Relaxed structures: P63/mmc Zr2InN(0001) on I-42d AgInS2(101)

8 cells of Zr2InN(0001) on 2 of AgInS2(101), with [1-100] along [010]; the film is strained by +3.3% and −3.6% in the plane and +0.1% along its normal. The learned potential PET-MAD placed the film on the substrate, for up to three pairs of terminations. DFT then relaxed up to 6 Å on each side of the interface, with the rest of the substrate held and the rest of the film rigid, and the same atoms of each slab alone.

The interface (20 Ag, 36 In, 16 N, 40 S and 32 Zr atoms), relaxed in r2SCAN+rVV10:
144
Lattice="5.8769 0 0 0 12.673 0 0 0 53.76" pbc="T T F"
S 1.857 1.02 7.366
S 4.795 7.356 7.366
Ag 3.044 5.902 7.98
Ag 0.106 12.238 7.98
Ag 0.291 2.361 8.718
Ag 3.229 8.698 8.718
S 1.327 4.72 9.097
S 4.266 11.057 9.097
In 2.853 0.431 9.505
In 5.792 6.768 9.505
S 4.291 2.314 10.307
S 1.353 8.65 10.307
In 2.939 4.29 10.953
In 0.001 10.626 10.953
S 4.428 6.169 11.517
S 1.49 12.505 11.517
Ag 0 1.772 12.234
Ag 2.938 8.108 12.234
S 1.529 3.696 12.885
S 4.468 10.033 12.885
Ag 0 5.621 13.536
Ag 2.938 11.958 13.536
S 4.408 1.238 14.24
S 1.469 7.574 14.24
In 2.938 3.134 14.837
In 0 9.471 14.837
S 4.348 5.059 15.488
S 1.409 11.396 15.488
In 0 0.647 16.139
In 2.938 6.984 16.139
S 1.469 2.544 16.737
S 4.408 8.881 16.737
Ag 0 4.497 17.441
Ag 2.938 10.833 17.441
S 4.468 0.085 18.091
S 1.529 6.422 18.091
Ag 2.938 2.01 18.742
Ag 0 8.347 18.742
S 4.408 3.963 19.447
S 1.469 10.299 19.447
In 2.938 5.86 20.044
In 0 12.196 20.044
S 1.409 1.448 20.695
S 4.348 7.785 20.695
In 0 3.373 21.346
In 2.938 9.709 21.346
S 1.469 5.27 21.943
S 4.408 11.606 21.943
Ag 2.938 0.886 22.648
Ag 0 7.222 22.648
S 4.468 2.811 23.298
S 1.529 9.147 23.298
Ag 2.938 4.735 23.949
Ag 0 11.072 23.949
S 1.469 0.352 24.653
S 4.408 6.688 24.653
In 0 2.248 25.251
In 2.938 8.585 25.251
S 1.409 4.173 25.902
S 4.348 10.51 25.902
In 0 6.098 26.552
In 2.938 12.435 26.552
S 4.571 1.519 27.212
S 1.525 7.971 27.202
Ag 3.32 3.649 27.557
Ag 0.208 10.14 27.642
S 4.483 5.633 28.549
S 1.888 11.697 28.638
Ag 0.092 0.773 29.34
S 1.548 3.006 29.334
Ag 2.758 7.348 29.524
In 4.271 11.216 29.834
In 0.747 5.408 29.938
S 4.229 8.829 31.125
In 2.635 2.511 31.428
In 0.802 8.122 31.402
S 5.857 0.82 32.139
S 5.876 4.122 32.193
S 2.974 5.678 32.245
S 2.907 11.866 32.169
Zr 4.822 8.804 33.754
Zr 1.873 0.832 33.897
Zr 4.878 2.456 33.893
Zr 4.845 5.648 33.93
Zr 1.835 10.345 33.897
Zr 4.823 11.956 33.881
Zr 1.897 4.098 33.966
Zr 1.902 7.219 33.99
N 3.864 0.848 35.118
N 3.813 10.359 35.114
N 0.925 11.947 35.142
N 0.885 2.452 35.15
N 3.88 4.067 35.159
N 0.93 5.642 35.199
N 3.863 7.248 35.174
N 0.856 8.797 35.188
Zr 5.8 0.869 36.395
Zr 2.865 2.455 36.385
Zr 5.804 4.039 36.421
Zr 2.88 5.626 36.433
Zr 5.796 7.221 36.411
Zr 2.871 8.808 36.403
Zr 5.787 10.388 36.38
Zr 2.864 11.963 36.385
In 1.828 0.876 38.87
In 4.767 2.46 38.87
In 1.828 4.044 38.87
In 4.767 5.628 38.87
In 1.828 7.212 38.87
In 4.767 8.797 38.87
In 1.828 10.381 38.87
In 4.767 11.965 38.87
Zr 5.8 0.875 41.341
Zr 2.862 2.459 41.341
Zr 5.8 4.044 41.341
Zr 2.862 5.628 41.341
Zr 5.8 7.212 41.341
Zr 2.862 8.796 41.341
Zr 5.8 10.38 41.341
Zr 2.862 11.964 41.341
N 3.84 0.875 42.609
N 0.902 2.459 42.609
N 3.84 4.043 42.609
N 0.902 5.628 42.609
N 3.84 7.212 42.609
N 0.902 8.796 42.609
N 3.84 10.38 42.609
N 0.902 11.964 42.609
Zr 1.881 0.876 43.834
Zr 4.819 2.46 43.834
Zr 1.881 4.044 43.834
Zr 4.819 5.628 43.834
Zr 1.881 7.212 43.834
Zr 4.819 8.796 43.834
Zr 1.881 10.38 43.834
Zr 4.819 11.965 43.834
In 5.841 0.86 46.334
In 2.902 2.444 46.334
In 5.841 4.028 46.334
In 2.902 5.612 46.334
In 5.841 7.196 46.334
In 2.902 8.781 46.334
In 5.841 10.365 46.334
In 2.902 11.949 46.334

The strained slab of P63/mmc Zr2InN(0001) alone (16 In, 16 N and 32 Zr atoms), relaxed in r2SCAN+rVV10:
64
Lattice="5.8769 0 0 0 12.673 0 0 0 25.6" pbc="T T F"
Zr 1.931 0.929 6.614
Zr 4.869 2.514 6.614
Zr 1.931 4.098 6.614
Zr 4.869 5.682 6.614
Zr 1.931 7.266 6.614
Zr 4.869 8.85 6.614
Zr 1.931 10.434 6.614
Zr 4.869 12.018 6.614
N 3.911 0.93 7.853
N 0.973 2.514 7.853
N 3.911 4.098 7.853
N 0.973 5.682 7.853
N 3.911 7.266 7.853
N 0.973 8.85 7.853
N 3.911 10.434 7.853
N 0.973 12.018 7.853
Zr 5.866 0.93 9.074
Zr 2.927 2.514 9.074
Zr 5.866 4.098 9.075
Zr 2.927 5.682 9.075
Zr 5.866 7.266 9.074
Zr 2.927 8.85 9.074
Zr 5.866 10.434 9.074
Zr 2.927 12.019 9.074
In 1.9 0.931 11.55
In 4.838 2.515 11.55
In 1.9 4.099 11.55
In 4.838 5.683 11.55
In 1.9 7.268 11.55
In 4.838 8.852 11.55
In 1.9 10.436 11.55
In 4.838 12.02 11.55
Zr 5.872 0.93 14.021
Zr 2.934 2.515 14.021
Zr 5.872 4.099 14.021
Zr 2.934 5.683 14.021
Zr 5.872 7.267 14.021
Zr 2.934 8.851 14.021
Zr 5.872 10.435 14.021
Zr 2.934 12.019 14.021
N 3.912 0.93 15.29
N 0.973 2.514 15.29
N 3.912 4.099 15.29
N 0.973 5.683 15.29
N 3.912 7.267 15.29
N 0.973 8.851 15.29
N 3.912 10.435 15.29
N 0.973 12.019 15.29
Zr 1.953 0.931 16.514
Zr 4.891 2.515 16.514
Zr 1.953 4.099 16.514
Zr 4.891 5.683 16.514
Zr 1.953 7.267 16.514
Zr 4.891 8.851 16.514
Zr 1.953 10.436 16.514
Zr 4.891 12.02 16.514
In 0.036 0.915 19.015
In 2.974 2.499 19.015
In 0.036 4.083 19.015
In 2.974 5.667 19.015
In 0.036 7.252 19.015
In 2.974 8.836 19.015
In 0.036 10.42 19.015
In 2.974 12.004 19.015

The interface (20 Ag, 36 In, 16 N, 40 S and 32 Zr atoms), relaxed in r2SCAN+rVV10:
144
Lattice="5.8769 0 0 0 12.673 0 0 0 53.76" pbc="T T F"
S 1.343 4.84 7.385
S 4.282 11.176 7.385
S 4.412 2.443 8.29
S 1.473 8.779 8.29
In 3.315 0.31 8.588
In 0.377 6.646 8.588
In 2.949 4.234 9.103
In 0.01 10.57 9.103
S 4.25 6.24 9.898
S 1.311 12.576 9.898
Ag 5.675 1.953 10.407
Ag 2.737 8.29 10.407
S 1.563 3.679 11.118
S 4.501 10.016 11.118
Ag 0.02 5.591 11.737
Ag 2.958 11.927 11.737
S 4.408 1.238 12.49
S 1.469 7.574 12.49
In 2.938 3.134 13.087
In 0 9.471 13.087
S 4.348 5.059 13.738
S 1.409 11.396 13.738
In 0 0.647 14.389
In 2.938 6.984 14.389
S 1.469 2.544 14.986
S 4.408 8.881 14.986
Ag 0 4.497 15.691
Ag 2.938 10.833 15.691
S 4.468 0.085 16.341
S 1.529 6.422 16.341
Ag 2.938 2.01 16.992
Ag 0 8.347 16.992
S 4.408 3.963 17.697
S 1.469 10.299 17.697
In 2.938 5.86 18.294
In 0 12.196 18.294
S 1.409 1.448 18.945
S 4.348 7.785 18.945
In 0 3.373 19.596
In 2.938 9.709 19.596
S 1.469 5.27 20.193
S 4.408 11.606 20.193
Ag 2.938 0.886 20.897
Ag 0 7.222 20.897
S 4.468 2.811 21.548
S 1.529 9.147 21.548
Ag 2.938 4.735 22.199
Ag 0 11.072 22.199
S 1.469 0.352 22.903
S 4.408 6.688 22.903
In 0 2.248 23.501
In 2.938 8.585 23.501
S 1.409 4.173 24.152
S 4.348 10.51 24.152
In 0 6.098 24.802
In 2.938 12.435 24.802
S 4.408 1.658 25.4
S 1.469 7.995 25.4
Ag 2.938 3.611 26.104
Ag 0 9.948 26.104
S 4.468 5.536 26.755
S 1.529 11.872 26.755
Ag 2.761 7.285 27.439
Ag 5.68 1.005 27.546
S 1.464 2.909 28.032
S 4.281 9.264 28.046
In 3.119 11.412 28.584
In 5.813 4.716 28.663
S 1.438 6.612 29.459
S 4.316 0.594 29.62
In 0.074 8.617 29.718
S 1.208 10.749 30.053
In 2.51 2.468 30.348
S 4.262 4.378 30.588
Ag 2.574 6.268 31.782
Ag 5.411 11.797 31.768
Ag 0.495 3.748 31.873
Ag 2.617 9.94 31.907
S 5.402 8.239 32.26
S 2.512 0.446 32.37
Zr 4.405 3.584 34.042
Zr 4.402 6.695 34.047
Zr 1.456 8.281 34.03
Zr 4.364 0.409 34.1
Zr 1.424 2.005 34.067
Zr 4.447 9.884 34.066
Zr 1.461 11.525 34.073
Zr 1.47 5.112 34.162
N 0.501 0.41 35.316
N 3.395 2.004 35.318
N 3.436 5.122 35.346
N 0.487 6.723 35.307
N 3.449 8.293 35.265
N 0.512 9.873 35.268
N 3.427 11.498 35.293
N 0.428 3.57 35.38
Zr 2.448 6.744 36.549
Zr 5.388 8.313 36.543
Zr 2.448 9.887 36.53
Zr 5.389 11.469 36.545
Zr 2.434 0.394 36.564
Zr 5.372 1.971 36.564
Zr 2.438 3.557 36.578
Zr 5.364 5.163 36.575
In 4.344 0.392 39.024
In 1.406 1.976 39.024
In 4.344 3.56 39.024
In 1.406 5.144 39.024
In 4.344 6.728 39.024
In 1.406 8.312 39.024
In 4.344 9.897 39.024
In 1.406 11.481 39.024
Zr 2.439 0.391 41.495
Zr 5.378 1.975 41.495
Zr 2.439 3.56 41.495
Zr 5.378 5.144 41.495
Zr 2.439 6.728 41.495
Zr 5.378 8.312 41.495
Zr 2.439 9.896 41.495
Zr 5.378 11.48 41.495
N 0.479 0.391 42.764
N 3.418 1.975 42.764
N 0.479 3.559 42.764
N 3.418 5.144 42.764
N 0.479 6.728 42.764
N 3.418 8.312 42.764
N 0.479 9.896 42.764
N 3.418 11.48 42.764
Zr 4.397 0.392 43.988
Zr 1.459 1.976 43.988
Zr 4.397 3.56 43.988
Zr 1.459 5.144 43.988
Zr 4.397 6.728 43.988
Zr 1.459 8.312 43.988
Zr 4.397 9.896 43.988
Zr 1.459 11.481 43.988
In 2.48 0.376 46.489
In 5.418 1.96 46.489
In 2.48 3.544 46.489
In 5.418 5.128 46.489
In 2.48 6.712 46.489
In 5.418 8.296 46.489
In 2.48 9.881 46.489
In 5.418 11.465 46.489
